Relaxed point defects in DyAl3C3 (Pnma)

Each is one defect in a periodic cell, named by the atoms that it adds and removes. Nearby atoms may have rearranged, and its site needn't be the most stable one. Unless it was free, the lattice is the bulk crystal's, which may come from another functional.

One interstitial C atom (Al48C49Dy16, charge +4), loosely relaxed in r2SCAN+rVV10:
113
Lattice="0 6.8302 -5.9159 0 -6.8302 -5.9159 -17.2342 0 0" pbc="T T T"
C -7.038 -0.486 -11.212
Dy -17.229 0.853 -10.349
Dy -9.069 0.854 -10.204
Al -2.27 -0.865 -9.361
C -15.705 -0.839 -9.366
C -4.286 -0.844 -9.38
C -15.708 2.546 -9.365
C -4.285 2.551 -9.38
Al -2.27 2.57 -9.363
Al -12.81 -0.853 -9.343
C -10.373 -0.875 -9.317
Al -12.801 2.56 -9.343
C -10.376 2.583 -9.317
Al -6.245 -0.776 -9.182
Al -6.244 2.485 -9.18
C -12.957 -2.563 -8.352
C -7.023 -2.562 -8.376
Al -4.145 -2.57 -8.41
C -1.625 -2.551 -8.381
Al -14.935 -2.51 -8.405
Al -14.931 0.854 -8.39
Al -4.042 0.853 -8.376
C -1.686 0.853 -8.367
Al -10.981 -2.605 -8.317
C -12.969 0.853 -8.341
C -7.088 0.854 -8.29
Al -11.025 0.852 -8.217
Dy -17.195 -4.255 -7.397
Dy -8.68 -4.29 -7.406
Dy -8.654 -0.859 -7.357
Dy -17.216 -0.844 -7.39
Dy -17.218 2.55 -7.39
Dy -8.656 2.566 -7.356
C -4.173 -5.977 -6.484
Al -6.214 -2.39 -6.53
Al -6.21 4.087 -6.531
C -15.727 -5.977 -6.396
Al -12.76 -5.976 -6.387
C -10.344 -5.976 -6.388
Al -2.209 -5.976 -6.419
C -15.578 -2.561 -6.404
Al -13.164 -2.562 -6.387
C -10.162 -2.566 -6.375
C -4.286 -2.57 -6.425
Al -2.274 -2.539 -6.416
Al -2.284 0.85 -6.373
C -15.648 0.854 -6.401
Al -12.985 0.853 -6.361
Al -6.28 0.856 -6.406
C -4.287 0.853 -6.413
Al -2.271 4.247 -6.418
C -15.582 4.268 -6.404
Al -13.16 4.269 -6.387
C -10.165 4.274 -6.375
C -4.285 4.276 -6.425
C -10.257 0.853 -6.349
Al -14.931 -4.328 -5.39
C -12.962 -4.269 -5.402
Al -4.061 -4.28 -5.431
C -1.667 -4.258 -5.427
Al -11.001 -4.169 -5.448
C -12.958 -0.863 -5.39
Al -10.977 -0.875 -5.385
C -7.011 -0.908 -5.405
C -1.588 -0.861 -5.432
Al -14.947 -0.828 -5.415
Al -4.233 -0.849 -5.423
Al -14.947 2.536 -5.416
C -12.958 2.57 -5.39
Al -10.977 2.582 -5.384
C -7.019 2.614 -5.405
Al -4.207 2.556 -5.423
C -1.597 2.567 -5.432
Al -11.001 5.877 -5.445
Al -14.931 6.034 -5.392
C -12.963 5.976 -5.403
Al -4.056 5.986 -5.431
C -1.669 5.964 -5.427
C -6.954 -5.972 -5.284
C -7.036 -4.628 -5.296
Dy -17.193 -2.575 -4.452
Dy -17.193 4.281 -4.451
Dy -8.656 -2.548 -4.395
Dy -17.215 0.853 -4.435
Dy -8.636 0.854 -4.445
Dy -8.655 4.255 -4.396
Al -6.258 -0.868 -3.476
C -4.257 -0.854 -3.467
Al -2.248 -0.921 -3.506
Al -6.257 2.573 -3.479
C -4.256 2.561 -3.467
Al -2.247 2.628 -3.501
C -15.601 -0.857 -3.434
Al -13.099 -0.859 -3.424
C -10.165 -0.866 -3.423
C -15.602 2.564 -3.435
Al -13.097 2.566 -3.424
C -10.166 2.573 -3.422
C -7.079 0.853 -2.577
Al -3.842 0.854 -2.563
Al -14.936 -2.614 -2.488
C -7.026 -2.562 -2.459
Al -4.138 -2.553 -2.494
C -1.628 -2.572 -2.467
Al -10.967 0.853 -2.515
C -1.661 0.854 -2.504
C -12.957 -2.56 -2.436
Al -10.982 -2.516 -2.401
Al -14.929 0.854 -2.399
C -12.944 0.854 -2.445
Dy -17.195 -0.868 -1.483
Dy -8.681 -0.833 -1.489
Al -5.967 0.849 -1.06

One interstitial C atom (Al48C49Dy16, charge -2), loosely relaxed in r2SCAN+rVV10:
113
Lattice="0 6.8302 -5.9159 0 -6.8302 -5.9159 -17.2342 0 0" pbc="T T T"
Dy -8.642 0.847 -10.382
Dy -0.043 0.847 -10.347
C -15.672 -0.877 -9.49
Al -12.649 -0.886 -9.454
C -15.671 2.571 -9.491
Al -12.653 2.58 -9.454
C -10.286 -0.88 -9.413
Al -6.299 -0.846 -9.423
Al -6.299 2.541 -9.423
C -10.284 2.575 -9.414
C -4.306 -0.863 -9.337
Al -2.305 -0.874 -9.256
C -4.306 2.558 -9.337
Al -2.305 2.567 -9.257
Al -14.782 0.846 -8.82
C -12.822 0.847 -8.556
Al -14.908 -2.519 -8.466
C -12.912 -2.553 -8.423
C -6.905 -2.57 -8.378
Al -4.546 -2.57 -8.35
Al -10.878 0.849 -8.402
C -6.948 0.847 -8.385
Al -4.427 0.847 -8.351
Al -10.917 -2.574 -8.337
C -1.527 -2.555 -8.328
C -1.55 0.847 -8.343
Dy -17.179 -4.255 -7.383
Dy -8.55 -4.275 -7.409
Dy -8.558 -0.859 -7.407
Dy -17.125 -0.798 -7.362
Dy -17.125 2.492 -7.361
Dy -8.558 2.554 -7.407
C -15.166 0.85 -6.982
Al -13.116 0.848 -6.585
Al -2.298 -2.559 -6.452
Al -13.179 -2.533 -6.455
C -10.166 0.847 -6.46
Al -13.174 4.227 -6.455
Al -2.298 4.253 -6.452
C -15.508 -5.983 -6.439
Al -13.138 -5.983 -6.445
C -10.132 -5.984 -6.445
Al -6.275 -5.983 -6.388
C -4.31 -5.983 -6.363
Al -2.299 -5.984 -6.358
C -10.137 -2.553 -6.442
C -4.312 -2.568 -6.384
C -15.489 -2.514 -6.429
C -4.302 0.847 -6.383
Al -2.282 0.847 -6.437
C -15.491 4.208 -6.429
C -10.137 4.248 -6.443
C -4.311 4.263 -6.384
Al -6.288 -2.56 -6.316
Al -6.281 0.846 -6.337
Al -6.288 4.253 -6.316
C -15.975 0.847 -5.909
Al -10.925 -4.264 -5.556
Al -10.925 5.959 -5.557
C -12.91 -4.254 -5.495
Al -10.959 -0.851 -5.523
C -12.96 -0.823 -5.462
C -12.958 2.518 -5.462
Al -10.957 2.545 -5.526
C -12.909 5.948 -5.495
C -7.088 -4.273 -5.419
Al -4.078 -4.267 -5.39
C -1.728 -4.266 -5.372
Al -14.924 -4.248 -5.419
C -7.095 -0.851 -5.41
Al -4.044 -0.861 -5.392
C -1.782 -0.878 -5.372
C -7.095 2.545 -5.41
Al -4.044 2.556 -5.392
C -1.782 2.572 -5.371
Al -14.923 5.941 -5.419
C -7.087 5.966 -5.419
Al -4.078 5.962 -5.39
C -1.728 5.959 -5.371
Al -14.956 -0.885 -5.245
Al -14.954 2.58 -5.244
Dy -8.653 -2.558 -4.448
Dy -0.038 -2.576 -4.413
Dy -8.666 0.846 -4.445
Dy -8.654 4.253 -4.448
Dy -0.038 4.269 -4.413
Dy -0.191 0.846 -4.311
Al -12.735 -0.856 -3.479
C -10.326 -0.86 -3.48
Al -6.29 -0.803 -3.484
Al -12.719 2.55 -3.479
Al -6.291 2.496 -3.484
C -10.332 2.554 -3.479
C -15.679 -0.904 -3.376
C -4.314 -0.861 -3.419
Al -2.328 -0.945 -3.354
C -15.683 2.598 -3.377
C -4.314 2.556 -3.42
Al -2.329 2.64 -3.354
Al -14.908 -2.619 -2.548
C -12.911 -2.583 -2.508
C -6.906 -2.566 -2.462
Al -14.922 0.849 -2.531
C -12.921 0.847 -2.493
C -7.062 0.847 -2.472
Al -10.917 -2.561 -2.425
Al -4.542 -2.566 -2.434
C -1.528 -2.582 -2.413
Al -10.924 0.844 -2.427
Al -4.096 0.848 -2.423
C -1.768 0.848 -2.372
Dy -17.179 -0.882 -1.467
Dy -8.549 -0.862 -1.495

One interstitial C atom (Al48C49Dy16, charge +1, atomic moments summing to 0.6 μB), loosely relaxed in r2SCAN+rVV10:
113
Lattice="0 6.8302 -5.9159 0 -6.8302 -5.9159 -17.2342 0 0" pbc="T T T"
Dy -17.19 0.852 -10.358
Dy -8.631 0.851 -10.348
Al -2.31 -0.861 -9.426
C -15.554 -0.849 -9.377
Al -13.206 -0.847 -9.398
C -10.162 -0.84 -9.418
C -15.564 2.562 -9.376
Al -13.174 2.562 -9.398
C -10.161 2.562 -9.408
Al -2.269 2.562 -9.353
Al -6.305 -0.817 -9.291
C -4.314 -0.847 -9.335
C -4.232 2.562 -9.242
Al -6.162 2.562 -8.898
Al -10.999 -2.521 -8.513
Al -10.979 0.855 -8.482
C -12.965 -2.554 -8.41
Al -4.068 -2.57 -8.373
C -1.737 -2.561 -8.367
C -7.129 -2.531 -8.429
C -12.957 0.856 -8.41
Al -14.951 -2.573 -8.326
C -7.115 0.843 -8.305
Al -4.005 0.826 -8.323
C -1.705 0.84 -8.347
Al -14.948 0.86 -8.322
Dy -8.85 -4.268 -7.542
Dy -0.079 -4.266 -7.386
Dy -8.708 -0.853 -7.42
Dy -0.061 -0.855 -7.384
Dy -8.707 2.562 -7.396
Dy -0.048 2.564 -7.371
Al -6.297 -2.442 -6.613
C -10.39 -5.979 -6.454
C -10.389 -2.557 -6.454
C -15.745 -5.969 -6.427
Al -12.72 -5.975 -6.44
C -4.338 -5.957 -6.387
C -15.743 -2.567 -6.425
Al -12.72 -2.562 -6.44
C -4.338 -2.58 -6.387
Al -6.317 0.827 -6.437
C -4.311 0.845 -6.37
C -15.731 0.852 -6.423
Al -12.74 0.851 -6.439
C -10.371 0.852 -6.446
C -15.729 4.272 -6.422
Al -12.74 4.273 -6.439
C -10.37 4.273 -6.446
Al -6.317 4.298 -6.437
C -4.311 4.279 -6.37
Al -2.335 -6.001 -6.328
Al -2.335 -2.535 -6.329
Al -2.323 0.858 -6.282
Al -2.323 4.266 -6.283
C -7.227 -4.269 -5.93
Al -14.933 -4.268 -5.519
Al -14.933 -0.857 -5.523
Al -14.929 2.561 -5.503
C -12.96 2.562 -5.454
Al -14.933 5.983 -5.523
C -12.955 -4.268 -5.449
Al -10.959 -4.268 -5.388
C -1.638 -4.268 -5.392
C -12.957 -0.855 -5.447
Al -10.964 -0.852 -5.391
C -6.915 -0.89 -5.423
Al -4.517 -0.863 -5.384
C -1.542 -0.855 -5.399
Al -10.97 2.562 -5.417
C -6.911 2.562 -5.415
Al -4.553 2.562 -5.4
C -1.526 2.562 -5.394
C -12.957 5.98 -5.447
Al -10.964 5.976 -5.391
C -6.915 6.014 -5.423
Al -4.517 5.987 -5.384
C -1.543 5.979 -5.399
Al -4.278 -4.268 -5.322
C -6.626 -4.267 -4.808
Dy -8.595 0.848 -4.462
Dy -8.595 4.277 -4.462
Dy -17.19 -2.558 -4.442
Dy -8.632 -2.557 -4.432
Dy -17.184 0.856 -4.44
Dy -17.184 4.268 -4.439
C -15.555 -0.857 -3.461
Al -13.206 -0.859 -3.482
C -10.162 -0.866 -3.502
Al -2.31 -0.844 -3.511
C -15.585 2.562 -3.455
Al -13.122 2.562 -3.483
C -10.241 2.562 -3.539
Al -2.322 2.562 -3.515
Al -6.304 -0.889 -3.375
C -4.313 -0.859 -3.419
Al -6.317 2.562 -3.381
C -4.324 2.562 -3.435
Al -10.979 -2.56 -2.566
Al -10.999 0.816 -2.597
C -12.957 -2.562 -2.494
C -12.965 0.849 -2.495
C -7.129 0.825 -2.514
Al -4.067 0.864 -2.457
C -1.735 0.855 -2.45
Al -14.948 -2.566 -2.406
C -7.115 -2.548 -2.389
Al -4.005 -2.531 -2.407
C -1.706 -2.545 -2.432
Al -14.951 0.868 -2.411
Dy -8.709 -0.852 -1.504
Dy -0.061 -0.855 -1.468
Al -6.297 0.736 -0.697

One interstitial C atom (Al48C49Dy16, charge +3, atomic moments summing to 0.5 μB), loosely relaxed in r2SCAN+rVV10:
113
Lattice="0 6.8302 -5.9159 0 -6.8302 -5.9159 -17.2342 0 0" pbc="T T T"
C -7.063 -0.507 -11.222
Dy -17.231 0.853 -10.347
Dy -8.994 0.855 -10.186
Al -2.283 -0.869 -9.356
C -15.709 -0.839 -9.364
C -4.302 -0.843 -9.387
C -15.711 2.545 -9.363
C -4.302 2.549 -9.387
Al -2.283 2.574 -9.358
Al -12.766 -0.855 -9.334
C -10.387 -0.876 -9.305
Al -12.763 2.562 -9.334
C -10.39 2.584 -9.305
Al -6.276 -0.78 -9.21
Al -6.276 2.492 -9.207
C -7.008 -2.568 -8.381
Al -4.213 -2.568 -8.411
Al -14.929 -2.512 -8.401
C -1.609 -2.55 -8.384
Al -14.923 0.854 -8.392
Al -4.073 0.854 -8.381
C -1.691 0.853 -8.367
C -12.952 -2.567 -8.347
Al -10.969 -2.609 -8.316
C -12.963 0.853 -8.338
C -7.096 0.855 -8.296
Al -11.01 0.853 -8.228
Dy -17.193 -4.253 -7.399
Dy -8.665 -4.294 -7.398
Dy -17.215 -0.844 -7.392
Dy -17.217 2.55 -7.391
Dy -8.642 -0.868 -7.347
Dy -8.645 2.576 -7.347
C -4.172 -5.979 -6.49
Al -6.237 -2.476 -6.499
Al -6.232 4.17 -6.503
C -15.727 -5.977 -6.394
Al -12.735 -5.976 -6.383
C -10.352 -5.976 -6.383
Al -2.21 -5.978 -6.422
C -15.586 -2.562 -6.401
Al -13.131 -2.566 -6.382
C -10.163 -2.571 -6.372
C -4.288 -2.575 -6.427
Al -2.281 -2.536 -6.427
Al -2.292 0.849 -6.373
C -15.642 0.854 -6.399
Al -12.973 0.853 -6.362
Al -6.287 0.857 -6.41
C -4.293 0.853 -6.417
Al -2.278 4.245 -6.428
C -15.588 4.269 -6.401
Al -13.128 4.273 -6.382
C -10.165 4.279 -6.372
C -4.285 4.279 -6.428
C -10.256 0.853 -6.35
Al -14.923 -4.326 -5.387
C -12.955 -4.27 -5.395
Al -4.062 -4.282 -5.438
C -1.674 -4.258 -5.428
Al -10.984 -4.184 -5.434
C -12.952 -0.863 -5.388
Al -10.964 -0.877 -5.381
C -7 -0.91 -5.412
Al -4.267 -0.855 -5.433
C -1.585 -0.862 -5.435
Al -14.94 -0.832 -5.412
Al -14.94 2.539 -5.413
C -12.951 2.571 -5.388
Al -10.964 2.583 -5.381
C -7.009 2.619 -5.411
Al -4.24 2.56 -5.432
C -1.595 2.567 -5.435
Al -10.983 5.893 -5.433
Al -14.923 6.032 -5.387
C -12.954 5.977 -5.395
Al -4.059 5.986 -5.436
C -1.673 5.964 -5.427
C -6.967 -5.96 -5.336
C -7.069 -4.584 -5.3
Dy -17.194 -2.576 -4.45
Dy -8.639 -2.567 -4.395
Dy -17.218 0.853 -4.437
Dy -8.642 0.853 -4.443
Dy -17.194 4.283 -4.449
Dy -8.639 4.274 -4.393
Al -6.268 -0.863 -3.482
C -4.264 -0.854 -3.473
Al -2.257 -0.931 -3.51
Al -6.266 2.567 -3.483
C -4.263 2.561 -3.473
Al -2.256 2.639 -3.504
C -15.608 -0.858 -3.434
Al -13.067 -0.858 -3.421
C -10.179 -0.862 -3.421
C -15.608 2.565 -3.435
Al -13.066 2.565 -3.421
C -10.178 2.57 -3.421
C -7.08 0.852 -2.583
Al -3.845 0.854 -2.568
Al -14.929 -2.613 -2.484
C -7.011 -2.554 -2.462
Al -4.201 -2.556 -2.496
C -1.614 -2.574 -2.47
Al -10.959 0.854 -2.506
C -1.665 0.854 -2.509
C -12.953 -2.557 -2.431
Al -10.97 -2.513 -2.401
Al -14.926 0.854 -2.401
C -12.942 0.854 -2.441
Dy -17.193 -0.87 -1.484
Dy -8.668 -0.831 -1.482
Al -5.97 0.828 -1.057

One interstitial C atom (Al48C49Dy16, charge -1, atomic moments summing to 0.5 μB), loosely relaxed in r2SCAN+rVV10:
113
Lattice="0 6.8302 -5.9159 0 -6.8302 -5.9159 -17.2342 0 0" pbc="T T T"
Dy -8.639 0.847 -10.382
Dy -0.042 0.847 -10.352
C -15.691 -0.877 -9.473
C -15.69 2.571 -9.473
Al -12.629 -0.888 -9.448
C -10.288 -0.881 -9.413
Al -6.303 -0.851 -9.428
Al -6.303 2.546 -9.428
Al -12.63 2.582 -9.448
C -10.288 2.575 -9.414
C -4.31 -0.862 -9.339
Al -2.317 -0.867 -9.264
C -4.31 2.557 -9.339
Al -2.317 2.56 -9.264
Al -14.767 0.847 -8.832
C -12.818 0.847 -8.551
Al -14.907 -2.527 -8.464
C -12.913 -2.558 -8.425
C -6.907 -2.57 -8.378
Al -4.553 -2.568 -8.352
Al -10.872 0.847 -8.403
C -6.933 0.847 -8.384
Al -4.478 0.847 -8.353
Al -10.912 -2.574 -8.336
C -1.519 -2.55 -8.331
C -1.527 0.847 -8.346
Dy -17.191 -4.256 -7.374
Dy -8.55 -4.275 -7.408
Dy -8.556 -0.86 -7.407
Dy -17.156 -0.814 -7.376
Dy -17.156 2.508 -7.375
Dy -8.555 2.554 -7.407
C -15.145 0.848 -6.971
Al -13.063 0.847 -6.573
Al -13.15 -2.54 -6.457
C -10.175 0.847 -6.459
Al -13.148 4.235 -6.457
C -15.512 -5.983 -6.431
Al -13.128 -5.983 -6.444
C -10.133 -5.983 -6.442
Al -6.278 -5.983 -6.391
C -4.313 -5.983 -6.369
Al -2.308 -5.983 -6.362
C -10.138 -2.555 -6.441
C -4.314 -2.567 -6.387
Al -2.307 -2.561 -6.448
C -15.494 -2.518 -6.421
C -4.306 0.847 -6.386
Al -2.293 0.847 -6.44
C -15.495 4.212 -6.421
C -10.139 4.249 -6.442
C -4.314 4.262 -6.387
Al -2.307 4.255 -6.447
Al -6.29 -2.559 -6.318
Al -6.285 0.847 -6.331
Al -6.29 4.254 -6.318
C -15.943 0.846 -5.914
Al -10.921 -4.267 -5.554
Al -10.921 5.961 -5.554
C -12.908 -4.257 -5.487
Al -10.949 -0.857 -5.524
C -12.95 -0.828 -5.46
C -12.95 2.522 -5.46
Al -10.948 2.551 -5.525
C -12.907 5.951 -5.487
C -7.087 -4.272 -5.422
Al -4.096 -4.268 -5.393
C -1.727 -4.267 -5.377
Al -14.916 -4.249 -5.414
C -7.095 -0.851 -5.411
Al -4.063 -0.861 -5.395
C -1.775 -0.877 -5.374
C -7.095 2.545 -5.411
Al -4.063 2.555 -5.395
C -1.774 2.57 -5.374
Al -14.916 5.942 -5.413
C -7.088 5.967 -5.422
Al -4.096 5.962 -5.393
C -1.727 5.961 -5.377
Al -14.931 -0.913 -5.234
Al -14.93 2.607 -5.234
Dy -8.649 -2.559 -4.448
Dy -0.04 -2.576 -4.414
Dy -8.665 0.847 -4.445
Dy -8.649 4.253 -4.448
Dy -0.04 4.27 -4.415
Dy -0.196 0.847 -4.304
Al -12.696 -0.854 -3.477
C -10.335 -0.86 -3.479
Al -6.293 -0.802 -3.485
Al -12.692 2.548 -3.478
Al -6.293 2.497 -3.485
C -10.337 2.554 -3.479
C -15.715 -0.899 -3.387
C -4.316 -0.863 -3.422
Al -2.338 -0.948 -3.356
C -15.716 2.593 -3.387
C -4.316 2.557 -3.422
Al -2.338 2.642 -3.356
Al -14.907 -2.609 -2.547
C -12.913 -2.579 -2.509
C -6.906 -2.565 -2.462
Al -14.923 0.848 -2.533
C -12.923 0.847 -2.493
C -7.06 0.847 -2.473
Al -10.912 -2.562 -2.422
Al -4.553 -2.568 -2.436
C -1.519 -2.586 -2.415
Al -10.92 0.846 -2.422
Al -4.122 0.847 -2.427
C -1.747 0.847 -2.378
Dy -17.191 -0.88 -1.458
Dy -8.55 -0.861 -1.492

One interstitial Dy atom (Al48C48Dy17, charge +3), loosely relaxed in r2SCAN+rVV10:
113
Lattice="0 6.8302 -5.9159 0 -6.8302 -5.9159 -17.2342 0 0" pbc="T T T"
Dy -11.714 0.852 -10.366
Dy -8.536 0.852 -10.366
Dy -0.056 0.851 -10.341
C -15.48 -0.884 -9.355
Al -6.261 -0.866 -9.415
C -4.274 -0.857 -9.368
C -10.145 -0.845 -9.375
C -10.145 2.548 -9.376
C -15.48 2.587 -9.355
Al -6.261 2.569 -9.415
C -4.274 2.56 -9.368
Al -13.344 -0.994 -9.279
Al -2.305 -0.852 -9.32
Al -2.305 2.555 -9.32
Al -13.345 2.697 -9.28
Al -14.954 -2.731 -8.389
C -12.938 -2.625 -8.351
C -6.879 -2.576 -8.382
Al -4.47 -2.567 -8.384
C -1.504 -2.555 -8.377
Al -10.916 -2.468 -8.375
C -12.913 0.851 -8.363
C -6.847 0.852 -8.385
Al -4.504 0.852 -8.383
C -1.47 0.851 -8.379
Al -14.967 0.851 -8.347
Al -10.852 0.851 -8.028
Dy -8.538 -4.27 -7.409
Dy -0.036 -4.289 -7.403
Dy -17.217 -0.875 -7.374
Dy -8.484 -0.85 -7.401
Dy -17.217 2.578 -7.374
Dy -8.485 2.553 -7.402
Al -13.351 -5.979 -6.589
C -10.066 -2.438 -6.473
Al -2.299 0.851 -6.454
C -10.067 4.141 -6.473
C -15.482 -5.979 -6.45
C -10.135 -5.979 -6.409
Al -6.252 -5.979 -6.431
C -4.274 -5.978 -6.412
Al -2.3 -5.978 -6.381
C -15.535 -2.577 -6.406
Al -6.257 -2.568 -6.367
C -4.274 -2.568 -6.415
Al -2.302 -2.565 -6.441
Al -13.204 -2.533 -6.415
C -15.522 0.852 -6.385
Al -13.193 0.852 -6.364
Al -6.251 0.851 -6.351
C -4.268 0.852 -6.418
Al -13.203 4.236 -6.416
C -15.535 4.28 -6.406
Al -6.257 4.271 -6.367
C -4.274 4.271 -6.415
Al -2.302 4.267 -6.442
C -10.063 0.852 -6.309
Al -10.871 -3.931 -5.612
Al -10.87 5.635 -5.612
Al -10.903 -0.836 -5.477
Al -10.903 2.54 -5.477
Al -14.976 -4.262 -5.433
C -12.918 -4.26 -5.424
C -6.988 -4.265 -5.432
Al -4.248 -4.272 -5.422
C -1.58 -4.282 -5.412
C -12.92 -0.862 -5.425
Al -4.257 -0.857 -5.429
C -1.589 -0.871 -5.44
C -6.971 -0.848 -5.407
C -12.919 2.565 -5.425
C -6.971 2.551 -5.407
Al -4.257 2.56 -5.429
C -1.589 2.574 -5.441
Al -14.976 5.965 -5.433
C -12.918 5.962 -5.424
C -6.988 5.968 -5.432
Al -4.247 5.975 -5.422
C -1.58 5.985 -5.412
Al -14.934 -0.856 -5.336
Al -14.934 2.56 -5.336
Dy -0.077 0.851 -4.452
Dy -0.043 -2.558 -4.437
Dy -8.553 -2.543 -4.417
Dy -8.605 0.852 -4.405
Dy -8.554 4.246 -4.417
Dy -0.043 4.261 -4.437
Al -12.628 -0.854 -3.467
C -4.271 -0.855 -3.456
Al -2.306 -0.908 -3.451
C -15.755 -0.832 -3.471
Al -6.251 -0.798 -3.458
C -15.755 2.536 -3.471
Al -6.251 2.501 -3.458
Al -12.628 2.557 -3.467
C -4.272 2.559 -3.456
Al -2.306 2.611 -3.452
C -10.326 -0.879 -3.445
C -10.326 2.582 -3.445
Al -14.936 0.852 -2.655
Al -10.917 -2.66 -2.46
C -6.879 -2.551 -2.466
Al -4.471 -2.559 -2.468
C -1.503 -2.572 -2.461
Al -14.954 -2.395 -2.473
C -12.931 0.851 -2.541
C -7.021 0.851 -2.463
Al -4.114 0.852 -2.47
C -1.655 0.852 -2.461
C -12.938 -2.502 -2.436
Al -10.911 0.852 -2.382
Dy -8.538 -0.858 -1.494
Dy -0.036 -0.838 -1.488

One interstitial Al atom (Al49C48Dy16, charge +3), relaxed in r2SCAN+rVV10:
113
Lattice="0 6.8302 -5.9159 0 -6.8302 -5.9159 -17.2342 0 0" pbc="T T T"
Al -11.896 0.851 -10.362
Dy -8.646 0.852 -10.366
Dy -0.061 0.852 -10.341
Al -6.282 -0.851 -9.415
C -4.282 -0.855 -9.366
C -10.236 -0.802 -9.404
C -10.236 2.506 -9.403
Al -6.282 2.555 -9.416
C -4.281 2.559 -9.367
Al -13.279 -0.982 -9.281
C -15.471 -0.887 -9.348
Al -2.304 -0.855 -9.32
C -15.471 2.59 -9.348
Al -2.304 2.559 -9.32
Al -13.28 2.686 -9.281
C -12.874 0.852 -8.482
Al -14.929 -2.721 -8.383
C -6.905 -2.571 -8.382
Al -4.474 -2.564 -8.384
C -1.495 -2.557 -8.375
Al -10.928 -2.483 -8.369
Al -14.946 0.852 -8.377
C -6.872 0.852 -8.377
Al -4.505 0.852 -8.38
C -1.463 0.852 -8.377
C -12.927 -2.633 -8.346
Al -10.847 0.852 -8.185
Dy -8.544 -4.26 -7.409
Dy -0.013 -4.292 -7.401
Dy -17.197 -0.876 -7.379
Dy -8.506 -0.85 -7.393
Dy -17.197 2.58 -7.378
Dy -8.506 2.553 -7.394
Al -13.298 -5.979 -6.563
C -10.103 -2.501 -6.452
Al -2.289 0.852 -6.458
C -10.103 4.204 -6.452
C -15.472 -5.979 -6.445
Al -6.274 -5.978 -6.411
C -4.283 -5.978 -6.411
Al -2.301 -5.979 -6.391
C -15.49 -2.598 -6.394
Al -13.124 -2.591 -6.389
Al -6.267 -2.562 -6.362
C -4.278 -2.567 -6.415
Al -2.295 -2.572 -6.443
C -15.481 0.852 -6.411
Al -13.102 0.852 -6.422
C -10.109 0.852 -6.378
C -4.271 0.852 -6.415
C -15.49 4.301 -6.394
Al -13.124 4.294 -6.389
Al -6.267 4.264 -6.363
C -4.278 4.27 -6.415
Al -2.295 4.277 -6.443
C -10.226 -5.979 -6.343
Al -6.262 0.852 -6.347
Al -10.856 -4.078 -5.537
Al -10.902 -0.85 -5.494
Al -10.902 2.553 -5.493
Al -10.856 5.78 -5.536
C -12.874 -4.369 -5.357
Al -14.956 -4.286 -5.411
C -7.008 -4.266 -5.429
Al -4.252 -4.272 -5.421
C -1.578 -4.282 -5.412
Al -14.9 -0.857 -5.359
C -12.899 -0.871 -5.444
Al -4.209 -0.857 -5.429
C -1.597 -0.87 -5.439
C -7.011 -0.849 -5.409
Al -14.9 2.56 -5.359
C -12.899 2.575 -5.444
C -7.012 2.552 -5.41
Al -4.207 2.561 -5.428
C -1.598 2.574 -5.439
Al -14.956 5.989 -5.41
C -7.007 5.969 -5.429
Al -4.254 5.975 -5.421
C -1.577 5.985 -5.411
C -12.874 6.072 -5.358
Dy -0.053 0.852 -4.453
Dy -0.022 -2.557 -4.433
Dy -8.57 -2.549 -4.427
Dy -8.629 0.852 -4.415
Dy -8.569 4.251 -4.427
Dy -0.022 4.26 -4.433
C -4.278 -0.857 -3.456
C -15.73 -0.833 -3.477
Al -12.631 -0.847 -3.478
Al -6.267 -0.806 -3.469
C -15.73 2.536 -3.477
Al -6.267 2.509 -3.469
Al -12.631 2.551 -3.478
C -4.278 2.561 -3.456
C -10.319 -0.872 -3.446
Al -2.299 -0.899 -3.439
C -10.318 2.575 -3.446
Al -2.299 2.602 -3.439
Al -14.922 0.852 -2.636
Al -10.928 -2.644 -2.453
C -6.904 -2.556 -2.467
Al -4.474 -2.563 -2.468
C -1.495 -2.57 -2.459
Al -14.929 -2.405 -2.467
C -12.924 0.852 -2.532
C -7.03 0.851 -2.463
Al -4.165 0.852 -2.467
C -1.629 0.852 -2.461
C -12.927 -2.494 -2.43
Al -10.921 0.851 -2.374
Dy -8.544 -0.868 -1.493
Dy -0.013 -0.835 -1.485
